Relaxed structures from a DFT study of the I2 stacking fault on (0001) in a random wurtzite Ga0.917B0.083N alloy

They can include metastable forms and reference structures, such as a clean host or a free molecule. Learned potentials proposed many of the starting structures, and made any amorphous part.

The alloy (B6Ga66N72), relaxed in r2SCAN:
144
Lattice="9.392 -5.4225 0 0 10.8449 0 0 1.8075 15.3262" pbc="T T T"
Ga 9.369 -1.736 0.317
Ga 1.586 0.915 0.279
Ga 4.758 0.921 0.26
B 7.885 0.935 0.266
Ga 3.144 3.583 0.266
Ga 6.318 3.559 0.326
Ga 4.696 6.307 0.309
Ga 7.845 6.327 0.317
Ga 3.121 9.03 0.342
Ga 6.305 -1.715 0.354
Ga 9.34 3.513 0.35
Ga 1.448 6.32 0.387
N 8.041 1.016 2.135
N 9.388 -1.82 2.215
N 1.552 0.875 2.239
N 4.731 0.929 2.207
N 3.084 3.637 2.228
N 6.256 3.618 2.238
N 4.655 6.327 2.245
N 6.317 -1.771 2.286
N 9.388 3.346 2.303
N 7.857 6.289 2.253
N 1.324 6.432 2.346
N 3.133 9.043 2.268
Ga 6.368 1.796 2.823
B 9.371 1.806 2.811
Ga 9.39 -3.583 2.927
Ga 4.712 -0.89 2.883
Ga 7.914 -0.83 2.887
Ga 3.137 1.805 2.871
Ga 1.486 4.534 2.928
Ga 4.684 4.505 2.884
Ga 7.856 4.454 2.866
Ga 3.047 7.226 2.878
Ga 6.268 7.22 2.878
Ga 1.519 9.878 2.885
N 9.353 1.82 4.513
N 4.739 -0.925 4.82
N 3.14 1.801 4.797
N 6.303 1.793 4.78
N 4.666 4.491 4.822
N 7.826 4.561 4.768
N 3.079 7.194 4.804
N 6.26 7.198 4.811
N 1.518 9.967 4.828
N 9.374 -3.376 4.9
N 8.053 -1.034 4.872
N 1.341 4.378 4.895
Ga 6.344 -1.842 5.439
B 9.386 -1.824 5.428
Ga 4.722 0.905 5.43
Ga 7.889 0.858 5.37
Ga 1.538 0.967 5.441
Ga 9.327 3.601 5.426
Ga 1.455 6.296 5.358
Ga 4.671 6.317 5.443
Ga 3.115 9.034 5.435
Ga 3.07 3.606 5.462
Ga 6.295 3.633 5.465
Ga 7.847 6.34 5.484
N 9.386 -1.845 7.089
N 7.825 0.905 7.309
N 1.486 6.377 7.306
N 6.277 -1.894 7.383
N 1.584 0.923 7.363
N 4.734 0.922 7.362
N 3.191 3.646 7.4
N 6.474 3.758 7.43
N 9.131 3.758 7.441
N 7.826 6.082 7.439
N 4.67 6.334 7.367
N 3.076 9.047 7.366
Ga 9.375 -3.631 7.942
Ga 7.856 -0.928 7.908
Ga 1.532 4.522 7.91
Ga 4.702 -0.927 7.983
Ga 3.156 1.818 8.014
Ga 6.3 1.869 7.985
Ga 9.324 1.885 7.99
Ga 4.796 4.551 8.047
B 7.766 4.564 7.972
Ga 6.283 7.117 8.043
Ga 3.088 7.221 7.989
Ga 1.471 9.957 7.978
N 7.632 4.65 9.734
N 4.712 -0.963 9.919
N 7.828 -0.94 9.86
N 0.035 1.849 9.895
N 3.178 1.834 9.943
N 6.232 1.825 9.921
N 9.348 1.846 9.906
N 1.58 4.534 9.867
N 3.112 7.192 9.939
N 1.528 9.949 9.907
N 4.93 4.65 9.999
N 6.271 6.966 9.998
Ga 7.809 -2.763 10.533
Ga 3.132 -0.015 10.541
Ga 6.271 0.003 10.534
Ga 9.378 0.016 10.528
Ga 7.773 2.828 10.464
B 6.271 5.42 10.463
Ga 9.301 5.428 10.471
Ga 1.613 2.743 10.589
Ga 4.716 2.797 10.622
Ga 3.189 5.371 10.579
Ga 4.723 8.046 10.555
Ga 1.547 8.134 10.555
N 6.31 5.396 12.16
N 7.791 2.753 12.386
N 0.024 10.851 12.428
N 7.869 -2.688 12.461
N 3.134 -0.019 12.471
N 9.375 0.027 12.468
N 6.254 0.051 12.481
N 3.14 5.152 12.547
N 1.56 8.095 12.486
N 4.701 8.083 12.49
N 1.797 2.836 12.562
N 4.505 2.856 12.589
Ga 4.733 6.215 13.02
Ga 7.818 6.314 13.024
Ga 6.273 -1.787 13.108
Ga 1.591 0.943 13.1
Ga 4.654 0.961 13.108
Ga 7.824 0.988 13.127
Ga 0.075 3.638 13.095
B 3.152 3.612 13.11
Ga 6.255 3.647 13.084
Ga 9.357 3.599 13.105
Ga 1.607 6.261 13.106
Ga 3.123 9.011 13.124
N 3.168 3.6 14.776
N 6.277 -1.751 15.042
N 9.391 -1.757 15.014
N 4.691 0.898 15.03
N 1.58 6.338 15.028
N 4.755 6.272 14.968
N 7.836 6.32 14.978
N 1.516 11.707 15.037
N 7.839 1.199 15.109
N 6.512 3.5 15.082
N 9.171 3.481 15.054
N 3.067 9.007 15.061

The alloy (B6Ga66N72), relaxed in r2SCAN:
144
Lattice="9.392 -5.4225 0 0 10.8449 0 1.5653 -0.9037 15.3251" pbc="T T T"
Ga 7.841 -4.513 0.319
Ga 9.367 -1.739 0.316
Ga 1.584 0.922 0.279
Ga 4.761 0.926 0.259
B 7.886 0.937 0.278
Ga 9.338 3.516 0.348
Ga 3.141 3.586 0.27
Ga 6.316 3.564 0.327
Ga 4.694 6.315 0.312
Ga 3.125 9.027 0.343
Ga 6.3 -1.716 0.357
Ga 1.453 6.322 0.386
N 8.039 1.016 2.125
N 9.389 -1.824 2.215
N 1.551 0.879 2.239
N 4.733 0.93 2.203
N 3.083 3.637 2.233
N 6.257 3.618 2.239
N 3.138 -1.806 2.27
N 6.314 -1.774 2.29
N 9.388 3.346 2.301
N 4.654 6.329 2.25
N 7.856 6.289 2.255
N 1.327 6.432 2.343
Ga 6.369 1.795 2.821
B 9.374 1.805 2.807
Ga 9.387 -3.585 2.933
Ga 4.712 -0.885 2.884
Ga 7.914 -0.831 2.881
Ga 3.14 1.801 2.872
Ga 1.482 4.536 2.927
Ga 4.685 4.503 2.885
Ga 7.857 4.454 2.867
Ga 3.047 7.225 2.886
Ga 6.269 7.217 2.887
Ga 1.523 9.879 2.876
N 9.355 1.815 4.5
N 1.527 -0.88 4.816
N 4.742 -0.913 4.821
N 3.146 1.789 4.799
N 6.311 1.788 4.777
N 4.669 4.481 4.824
N 7.832 4.55 4.77
N 3.079 7.192 4.815
N 6.265 7.19 4.824
N 9.369 -3.385 4.907
N 8.053 -1.036 4.862
N 1.332 4.379 4.894
Ga 3.124 -1.803 5.432
Ga 6.345 -1.837 5.426
B 9.375 -1.829 5.428
Ga 7.896 0.854 5.369
Ga 1.541 0.96 5.44
Ga 3.059 3.597 5.441
Ga 9.345 3.59 5.409
Ga 1.447 6.299 5.366
Ga 4.671 6.307 5.446
Ga 7.848 -4.528 5.505
Ga 4.737 0.914 5.452
Ga 6.303 3.621 5.467
N 9.366 -1.856 7.085
N 7.845 0.899 7.304
N 1.469 6.391 7.323
N 6.273 -1.876 7.358
N 3.1 -1.782 7.362
N 1.585 0.915 7.363
N 4.77 0.955 7.4
N 3.154 3.631 7.364
N 6.489 3.734 7.434
N 9.174 3.733 7.405
N 4.671 6.312 7.374
N 7.827 6.03 7.478
Ga 9.358 -3.653 7.929
Ga 7.845 -0.926 7.914
Ga 1.509 4.521 7.885
Ga 4.719 -0.902 7.993
Ga 3.152 1.817 8.013
Ga 6.364 1.879 8.035
Ga 9.307 1.898 8.029
Ga 4.759 4.503 8.01
B 7.831 4.452 7.97
Ga 6.285 7.136 8.008
Ga 3.09 7.232 7.968
Ga 1.503 9.957 7.995
N 7.84 4.287 9.748
N 1.502 4.551 9.835
N 9.372 -3.617 9.868
N 1.599 -0.88 9.939
N 4.739 -0.879 9.928
N 7.804 -0.893 9.873
N 3.166 1.828 9.941
N 4.694 4.474 9.948
N 3.079 7.231 9.903
N 6.268 7.177 9.934
N 6.504 1.941 9.991
N 9.175 1.958 9.975
Ga 7.819 -2.698 10.545
Ga 9.335 0.074 10.496
Ga 1.544 2.734 10.526
B 7.841 2.716 10.461
Ga 6.329 5.322 10.502
Ga 3.106 5.404 10.521
Ga 9.337 5.369 10.466
Ga 4.69 8.119 10.539
Ga 3.181 0.025 10.61
Ga 6.285 0.083 10.594
Ga 4.776 2.665 10.611
Ga 1.503 8.15 10.558
N 7.845 2.744 12.158
N 9.415 -5.393 12.417
N 9.349 0.036 12.407
N 7.809 -2.648 12.487
N 1.535 2.749 12.467
N 3.116 5.38 12.462
N 6.272 5.378 12.454
N 1.595 8.145 12.487
N 4.692 8.125 12.469
N 3.361 0.127 12.576
N 6.071 0.155 12.575
N 4.706 2.449 12.566
Ga 6.285 3.529 13.034
Ga 9.374 3.623 13.024
Ga 7.831 -4.493 13.096
Ga 3.164 -1.76 13.127
Ga 6.213 -1.738 13.108
Ga 9.379 -1.725 13.147
Ga 1.625 0.929 13.076
B 4.716 0.91 13.115
Ga 7.813 0.961 13.071
Ga 3.164 3.551 13.104
Ga 1.531 6.304 13.117
Ga 4.688 6.299 13.096
N 4.736 0.892 14.778
N 7.84 -4.46 15.034
N 6.254 -1.809 15.029
N 1.558 0.953 15.001
N 3.142 3.628 15.027
N 6.316 3.571 14.978
N 9.397 3.616 14.978
N 4.633 6.296 15.042
N 9.401 -1.513 15.121
N 8.075 0.798 15.075
N 10.738 0.769 15.06
N 3.085 9 15.057

The alloy (B6Ga66N72), relaxed in r2SCAN:
144
Lattice="9.392 -5.4225 0 0 10.8449 0 -1.5653 -0.9037 15.3246" pbc="T T T"
Ga 7.845 -4.516 0.321
Ga 3.119 -1.816 0.344
Ga 1.583 0.919 0.277
Ga 4.754 0.923 0.259
B 7.884 0.936 0.271
Ga 3.137 3.583 0.268
Ga 6.316 3.56 0.327
Ga -0.024 3.684 0.318
Ga 4.695 6.311 0.311
Ga 6.303 -1.721 0.354
Ga 9.342 3.515 0.352
Ga 1.448 6.323 0.387
N 8.042 1.018 2.131
N 1.55 0.877 2.235
N 4.73 0.931 2.203
N -0.005 3.6 2.216
N 3.082 3.637 2.229
N 6.257 3.618 2.238
N 4.656 6.328 2.248
N 7.857 -4.554 2.257
N 3.133 -1.806 2.27
N 6.316 -1.774 2.288
N 1.325 6.432 2.346
N -0.001 8.77 2.306
Ga 6.368 1.797 2.822
B -0.019 7.227 2.811
Ga 6.267 -3.627 2.888
Ga 1.522 -0.961 2.885
Ga 4.71 -0.888 2.877
Ga 7.914 -0.828 2.885
Ga 0 1.839 2.934
Ga 3.135 1.803 2.869
Ga 1.483 4.535 2.926
Ga 4.684 4.503 2.885
Ga 7.857 4.454 2.867
Ga 3.049 7.223 2.885
N -0.036 7.239 4.512
N 6.258 -3.65 4.824
N 1.528 -0.869 4.826
N 4.735 -0.917 4.811
N 3.14 1.796 4.791
N 6.304 1.795 4.778
N 4.668 4.48 4.823
N 7.832 4.557 4.767
N 3.085 7.187 4.814
N 8.052 -1.027 4.87
N -0.013 2.045 4.907
N 1.335 4.377 4.89
Ga 3.119 -1.811 5.429
Ga 6.339 -1.83 5.424
Ga 4.723 0.91 5.432
Ga 7.885 0.867 5.38
B -0.01 3.6 5.428
Ga 3.061 3.598 5.447
Ga 1.455 6.289 5.361
Ga -0.048 9.021 5.412
Ga 7.853 -4.51 5.485
Ga 1.55 0.971 5.464
Ga 6.304 3.631 5.472
Ga 4.673 6.298 5.457
N -0.022 3.579 7.086
N 7.81 0.928 7.329
N 1.488 6.359 7.312
N 7.842 -4.769 7.439
N 6.26 -1.862 7.357
N 3.085 -1.808 7.358
N 1.611 0.936 7.401
N 4.737 0.933 7.363
N 3.161 3.628 7.37
N 6.497 3.757 7.439
N 4.679 6.285 7.395
N -0.214 9.169 7.405
Ga 7.843 -0.912 7.899
Ga -0.021 1.789 7.938
Ga 1.517 4.502 7.913
Ga 6.285 -3.696 7.993
Ga 1.499 -0.886 7.989
Ga 4.685 -0.911 7.985
Ga 6.28 1.894 8.022
Ga 4.765 4.471 8.046
B 7.847 4.533 7.968
Ga 3.098 7.208 7.977
Ga -0.059 7.305 7.988
Ga 3.19 1.837 8.066
N 7.861 4.537 9.65
N 7.795 -0.87 9.847
N 6.246 -3.652 9.919
N 1.597 -0.877 9.923
N 4.655 -0.897 9.926
N 0.02 1.853 9.882
N 1.538 4.481 9.882
N -0.039 7.247 9.91
N 3.128 7.169 9.917
N 3.363 1.938 10.021
N 6.051 1.953 9.983
N 4.709 4.251 10.007
Ga 7.807 -2.685 10.533
Ga 0.015 0.028 10.518
Ga 6.212 0.071 10.496
B 4.711 2.707 10.545
Ga 7.767 2.766 10.488
Ga 3.152 5.327 10.535
Ga 6.277 5.342 10.482
Ga -0.017 5.422 10.527
Ga 1.565 8.129 10.547
Ga 4.686 -2.717 10.553
Ga 3.136 0.083 10.616
Ga 1.627 2.674 10.585
N 4.719 2.701 12.21
N 6.228 0.027 12.408
N 7.864 2.744 12.434
N 6.325 5.431 12.423
N 4.683 -2.663 12.495
N 7.806 -2.675 12.47
N 0.219 0.126 12.524
N 1.569 2.451 12.549
N -0.005 5.388 12.464
N 3.128 5.372 12.475
N 1.568 8.123 12.474
N 2.933 0.145 12.584
Ga 3.151 3.514 13.04
Ga 6.252 3.606 13.033
Ga 7.903 -4.493 13.082
Ga 3.087 -1.748 13.115
Ga 6.255 -1.732 13.146
B 1.582 0.907 13.092
Ga 4.685 0.934 13.09
Ga 7.796 0.896 13.096
Ga 0.036 3.557 13.104
Ga 1.557 6.305 13.115
Ga 4.716 6.333 13.087
Ga 0.034 9.094 13.105
N 1.595 0.889 14.764
N 4.713 -4.469 15.027
N 7.822 -4.468 15.004
N 3.124 -1.814 15.035
N 7.606 0.774 15.049
N 0.01 3.63 15.027
N 3.182 3.564 14.981
N 6.27 3.611 14.983
N -0.048 9 15.04
N 6.272 -1.515 15.119
N 4.943 0.789 15.083
N 1.5 6.297 15.054

The alloy (B6Ga66N72), relaxed in r2SCAN:
144
Lattice="9.392 -5.4225 0 0 10.8449 0 1.5653 0.9037 15.4719" pbc="T T T"
Ga 9.356 -1.733 0.248
Ga 1.561 0.905 0.235
Ga 4.733 0.905 0.21
Ga 3.116 3.573 0.224
Ga 6.286 -1.717 0.283
Ga 6.299 3.544 0.253
Ga 9.323 3.483 0.312
Ga 1.415 6.311 0.337
Ga 4.67 6.318 0.262
Ga 7.828 6.336 0.265
Ga 3.106 9.023 0.274
N 6.33 -1.752 2.227
N 9.385 -1.814 2.155
N 1.549 0.875 2.199
N 4.744 0.931 2.16
N 3.071 3.635 2.192
N 6.253 3.606 2.181
N 4.653 6.347 2.205
N 7.852 6.305 2.207
N 3.144 9.044 2.21
N 9.396 3.336 2.274
N 1.332 6.429 2.312
N 8.086 1.019 2.367
Ga 4.72 -0.884 2.84
Ga 3.145 1.801 2.827
Ga 6.392 1.786 2.796
B 9.356 1.775 2.841
Ga 4.678 4.51 2.809
Ga 7.859 4.455 2.787
Ga 3.043 7.233 2.848
Ga 6.264 7.241 2.828
Ga 1.53 9.878 2.832
Ga 9.396 -3.574 2.873
Ga 7.929 -0.822 2.882
Ga 1.48 4.539 2.892
N 9.409 1.827 4.549
N 7.847 4.566 4.699
N 4.75 -0.909 4.788
N 3.152 1.801 4.764
N 6.304 1.791 4.766
N 4.661 4.504 4.76
N 3.096 7.21 4.787
N 6.263 7.222 4.774
N 1.554 9.983 4.782
N 9.393 -3.366 4.864
N 8.071 -1.043 4.879
N 1.344 4.383 4.874
Ga 7.91 0.866 5.337
Ga 6.288 3.629 5.339
Ga 9.374 3.6 5.326
Ga 6.351 -1.816 5.421
B 9.392 -1.817 5.413
Ga 4.731 0.915 5.42
Ga 1.551 0.973 5.413
Ga 3.072 3.606 5.416
Ga 1.49 6.291 5.371
Ga 4.684 6.322 5.404
Ga 7.862 6.363 5.381
Ga 3.137 9.05 5.423
N 9.4 -1.855 7.104
N 1.589 0.923 7.346
N 7.845 0.914 7.298
N 6.52 3.771 7.304
N 9.147 3.757 7.34
N 4.694 6.324 7.345
N 1.522 6.367 7.324
N 6.278 -1.849 7.362
N 4.761 0.961 7.366
N 3.208 3.636 7.355
N 7.834 6.044 7.363
N 3.096 9.074 7.371
B 7.828 4.521 7.525
Ga 9.369 -3.656 7.938
Ga 7.874 -0.914 7.916
Ga 1.566 4.502 7.936
Ga 4.715 -0.871 8.023
Ga 3.158 1.821 8.015
Ga 6.345 1.908 7.96
Ga 9.347 1.876 7.98
Ga 4.816 4.525 7.979
Ga 3.124 7.239 7.985
Ga 6.291 7.16 7.99
Ga 1.475 9.968 7.988
N 9.33 -3.641 9.889
N 7.846 -0.859 9.877
N 3.124 1.804 9.94
N 9.411 1.812 9.9
N 6.276 2.102 9.933
N 4.959 4.383 9.945
N 1.648 4.474 9.913
N 3.178 7.213 9.923
N 6.269 7.247 9.911
N 1.483 9.923 9.923
N 4.709 -0.801 9.978
N 7.557 4.371 10.084
B 6.306 3.64 10.185
Ga 7.807 0.977 10.536
Ga 1.588 6.31 10.541
Ga 6.274 -1.783 10.563
Ga 9.406 -1.811 10.563
Ga 1.536 0.904 10.562
Ga 3.277 3.583 10.633
Ga 9.255 3.611 10.561
Ga 7.758 6.228 10.566
Ga 4.759 6.272 10.569
Ga 3.115 9.06 10.573
Ga 4.739 1.057 10.651
N 6.236 -1.781 12.51
N 9.423 -1.806 12.515
N 1.546 0.908 12.498
N 7.808 0.892 12.464
N 9.322 3.597 12.505
N 1.598 6.287 12.479
N 4.706 6.312 12.495
N 7.783 6.292 12.522
N 3.103 9.066 12.525
N 4.687 1.153 12.625
N 3.366 3.494 12.61
N 6.018 3.438 12.741
Ga 9.384 0.026 13.127
Ga 1.645 2.717 13.15
Ga 7.717 2.697 13.131
Ga 6.216 5.29 13.147
Ga 1.515 8.115 13.125
Ga 7.814 -2.72 13.156
Ga 3.137 0.061 13.177
Ga 6.217 0.052 13.154
B 4.746 2.717 13.193
Ga 3.177 5.366 13.16
Ga 9.375 5.413 13.16
Ga 4.669 8.118 13.164
N 4.696 2.675 14.899
N 7.823 -2.658 15.107
N 6.242 -0.014 15.087
N 9.379 0.281 15.116
N 8.065 2.554 15.144
N 10.696 2.553 15.092
N 1.545 2.762 15.081
N 3.124 5.436 15.093
N 6.283 5.386 15.111
N 9.402 5.414 15.107
N 4.601 8.099 15.119
N 3.059 10.791 15.123
B 9.382 1.808 15.355

The alloy (B6Ga66N72), relaxed in r2SCAN:
144
Lattice="9.392 -5.4225 0 0 10.8449 0 -1.5653 0.9037 15.3261" pbc="T T T"
Ga 7.848 -4.522 0.306
Ga 1.594 0.918 0.283
Ga 4.769 0.925 0.252
B 7.886 0.936 0.25
Ga 9.351 3.508 0.347
Ga 3.129 3.585 0.284
Ga 6.32 3.566 0.309
Ga -0.021 3.676 0.316
Ga 4.684 6.332 0.328
Ga 3.127 9.036 0.336
Ga 6.305 -1.718 0.36
Ga 1.439 6.328 0.368
N 8.048 1.019 2.129
N 1.552 0.876 2.24
N 4.735 0.932 2.196
N -0.004 3.596 2.213
N 3.077 3.634 2.237
N 6.259 3.618 2.227
N 7.855 6.289 2.245
N 3.137 -1.8 2.263
N 6.316 -1.77 2.293
N 4.651 6.34 2.259
N 1.323 6.434 2.334
N 0 8.766 2.298
Ga 6.374 1.796 2.813
B -0.021 7.226 2.804
Ga 4.711 -0.885 2.882
Ga 7.917 -0.826 2.881
Ga -0.006 1.836 2.928
Ga 3.14 1.801 2.872
Ga 1.48 4.536 2.925
Ga 4.684 4.506 2.869
Ga 7.859 4.454 2.857
Ga 3.043 7.232 2.885
Ga 6.27 7.221 2.887
Ga 1.521 9.877 2.879
N -0.037 7.238 4.511
N 4.735 -0.915 4.819
N 3.141 1.792 4.796
N 6.309 1.788 4.768
N 4.664 4.486 4.807
N 7.831 4.557 4.759
N 3.08 7.197 4.814
N 6.261 7.198 4.824
N 1.519 9.963 4.819
N 8.057 -1.029 4.866
N -0.025 2.042 4.902
N 1.337 4.375 4.89
Ga 6.348 -1.828 5.425
Ga 4.73 0.914 5.439
Ga 7.89 0.859 5.379
Ga 1.534 0.961 5.433
B -0.01 3.598 5.426
Ga 3.066 3.601 5.444
Ga 6.294 3.627 5.439
Ga 1.455 6.291 5.358
Ga 4.671 6.304 5.444
Ga -0.059 9.016 5.419
Ga 3.114 9.043 5.439
Ga 7.844 -4.519 5.496
N -0.011 3.571 7.09
N 7.823 0.908 7.326
N 1.495 6.367 7.304
N 6.28 -1.853 7.358
N 1.57 0.914 7.351
N 4.751 0.953 7.377
N 3.18 3.631 7.373
N 6.471 3.746 7.389
N 4.674 6.301 7.377
N 3.075 9.066 7.375
N -0.255 9.159 7.43
N 7.807 6.05 7.463
Ga 7.87 -0.923 7.93
Ga -0.037 1.772 7.932
Ga 1.538 4.508 7.907
Ga 4.707 -0.896 7.981
Ga 3.137 1.81 8
Ga 6.321 1.908 8.017
Ga 4.787 4.496 8.044
B 7.754 4.483 7.959
Ga 3.1 7.228 7.969
Ga 6.27 7.163 7.997
Ga -0.054 7.294 7.993
Ga 1.46 9.967 8.006
N 7.603 4.398 9.745
N 6.249 -3.607 9.918
N 4.72 -0.863 9.913
N 7.875 -0.885 9.896
N -0.033 1.806 9.867
N 3.13 1.797 9.921
N 1.61 4.505 9.863
N 0.006 7.247 9.908
N 3.153 7.214 9.901
N 6.274 2.063 9.972
N 4.896 4.37 10.006
N 1.505 9.972 9.951
Ga 7.79 6.237 10.45
Ga 3.119 -1.789 10.531
Ga 6.288 -1.793 10.546
Ga 4.742 0.969 10.536
Ga 7.812 0.954 10.532
B 6.248 3.607 10.465
Ga 1.569 6.326 10.521
Ga 4.722 6.269 10.544
Ga -0.123 9.067 10.502
Ga 1.544 0.959 10.592
Ga 0.059 3.594 10.58
Ga 3.167 3.583 10.594
N 6.257 3.616 12.148
N 7.836 -4.524 12.396
N 3.108 -1.765 12.468
N 6.311 -1.784 12.497
N 4.717 0.903 12.46
N 7.865 0.866 12.454
N 0.254 3.489 12.547
N 1.576 6.328 12.45
N 4.669 6.306 12.473
N -0.039 9.079 12.461
N 1.564 1.163 12.561
N 2.958 3.476 12.574
Ga 7.764 2.705 13.042
Ga 6.276 5.389 13.007
Ga 4.698 -2.696 13.1
Ga 7.914 -2.722 13.071
Ga 0.016 0.063 13.107
Ga 3.106 0.071 13.094
B 1.594 2.704 13.104
Ga 4.725 2.71 13.067
Ga 0.053 5.368 13.098
Ga 3.1 5.362 13.108
Ga 1.532 8.142 13.092
Ga 6.279 0.043 13.157
N 1.611 2.702 14.767
N 4.709 -2.658 15.038
N 7.835 -2.671 14.997
N 3.134 -0.002 15.019
N 7.596 2.585 15.015
N 0.006 5.436 15.021
N 3.165 5.395 15.032
N 6.291 5.405 14.964
N 1.493 8.114 15.039
N -0.04 10.812 15.041
N 6.277 0.285 15.124
N 4.963 2.598 15.066

The alloy (B6Ga66N72), relaxed in r2SCAN:
144
Lattice="9.392 -5.4225 0 0 10.8449 0 0 -1.8075 15.3263" pbc="T T T"
Ga 7.846 -4.503 0.311
Ga 3.116 -1.805 0.336
Ga 6.306 -1.731 0.335
Ga 9.38 -1.736 0.317
Ga 1.591 0.926 0.283
Ga 4.753 0.912 0.28
B 7.886 0.927 0.301
Ga 9.337 3.522 0.343
Ga 3.154 3.599 0.253
Ga 6.317 3.57 0.308
Ga 4.696 6.333 0.311
Ga 1.447 6.327 0.391
N 8.043 1.009 2.127
N 7.854 -4.55 2.248
N 1.55 0.878 2.24
N 4.725 0.925 2.214
N 0.002 3.6 2.215
N 3.087 3.639 2.217
N 6.255 3.621 2.226
N 4.657 6.337 2.245
N 3.132 -1.801 2.262
N 6.315 -1.78 2.275
N 9.387 3.346 2.298
N 1.327 6.432 2.348
Ga 6.368 1.796 2.807
B 9.374 1.802 2.809
Ga 6.269 -3.626 2.889
Ga 9.387 -3.583 2.928
Ga 1.518 -0.966 2.88
Ga 4.711 -0.894 2.879
Ga 7.914 -0.836 2.88
Ga 3.136 1.807 2.87
Ga 1.488 4.534 2.927
Ga 4.685 4.509 2.874
Ga 7.856 4.458 2.856
Ga 3.049 7.23 2.88
N 9.353 1.815 4.508
N 6.26 -3.65 4.825
N 1.52 -0.882 4.82
N 4.737 -0.918 4.814
N 3.14 1.796 4.794
N 6.307 1.789 4.761
N 4.664 4.489 4.812
N 7.831 4.559 4.759
N 3.083 7.196 4.807
N 9.368 -3.381 4.902
N 8.055 -1.032 4.866
N 1.338 4.375 4.894
Ga 3.118 -1.807 5.434
Ga 6.344 -1.831 5.425
B 9.382 -1.83 5.428
Ga 4.73 0.912 5.431
Ga 7.885 0.86 5.373
Ga 1.536 0.962 5.432
Ga 6.297 3.624 5.439
Ga 9.331 3.592 5.416
Ga 1.458 6.294 5.356
Ga 7.847 -4.518 5.498
Ga 3.067 3.601 5.45
Ga 4.668 6.309 5.451
N 9.38 -1.858 7.095
N 1.577 0.91 7.35
N 7.814 0.914 7.318
N 1.5 6.375 7.305
N 6.272 -1.859 7.355
N 3.085 -1.786 7.365
N 4.751 0.948 7.369
N 3.184 3.631 7.38
N 6.478 3.739 7.389
N 9.138 3.73 7.425
N 4.669 6.312 7.385
N 7.815 -4.797 7.465
Ga 7.858 -0.919 7.907
Ga 1.535 4.515 7.898
Ga 6.277 -3.687 7.999
Ga 9.368 -3.663 7.95
Ga 1.47 -0.893 7.981
Ga 4.704 -0.895 7.984
Ga 3.145 1.805 8.001
Ga 6.307 1.902 8.031
Ga 9.332 1.863 7.991
Ga 4.802 4.506 8.028
B 7.76 4.481 7.959
Ga 3.098 7.238 7.999
N 7.611 4.397 9.749
N 6.267 -3.618 9.917
N 1.518 -0.914 9.907
N 4.716 -0.864 9.916
N 7.844 -0.875 9.858
N 0.008 1.777 9.903
N 3.14 1.802 9.923
N 9.378 1.805 9.906
N 1.598 4.517 9.852
N 6.237 2.056 9.999
N 4.924 4.397 9.976
N 3.144 7.236 9.95
Ga 7.807 -4.607 10.482
Ga 6.284 -1.805 10.526
Ga 7.783 0.952 10.53
Ga 0.018 3.608 10.523
Ga 3.201 3.624 10.509
B 6.253 3.615 10.465
Ga 9.279 3.633 10.472
Ga 1.549 6.327 10.549
Ga 4.728 6.278 10.55
Ga 3.123 -1.752 10.589
Ga 1.604 0.88 10.59
Ga 4.704 0.938 10.612
N 6.268 3.623 12.147
N 7.882 -4.509 12.45
N 3.152 3.634 12.439
N 9.375 3.639 12.411
N 6.274 -1.817 12.459
N 7.772 0.89 12.456
N 0.049 3.583 12.451
N 1.531 6.354 12.496
N 4.67 6.358 12.477
N 3.127 -1.549 12.558
N 1.818 0.783 12.558
N 4.524 0.765 12.585
Ga 4.718 2.682 13.011
Ga 7.799 2.737 13.011
Ga 6.274 5.412 13.02
Ga 4.663 -2.651 13.094
Ga 7.847 -2.68 13.133
Ga 0.086 0.01 13.085
B 3.157 0.001 13.106
Ga 9.342 -0.024 13.123
Ga 1.636 2.665 13.094
Ga 3.105 5.429 13.12
Ga 1.564 8.207 13.095
Ga 6.24 -0.041 13.169
N 3.179 -0.007 14.77
N 6.278 -5.384 14.98
N 4.692 -2.718 15.02
N 0.007 0.055 15.006
N 1.583 2.735 15.019
N 4.759 2.702 14.959
N 7.836 2.727 14.967
N 1.514 8.109 15.035
N 7.845 -2.434 15.118
N 6.511 -0.131 15.135
N 9.166 -0.133 15.069
N 3.06 5.403 15.057
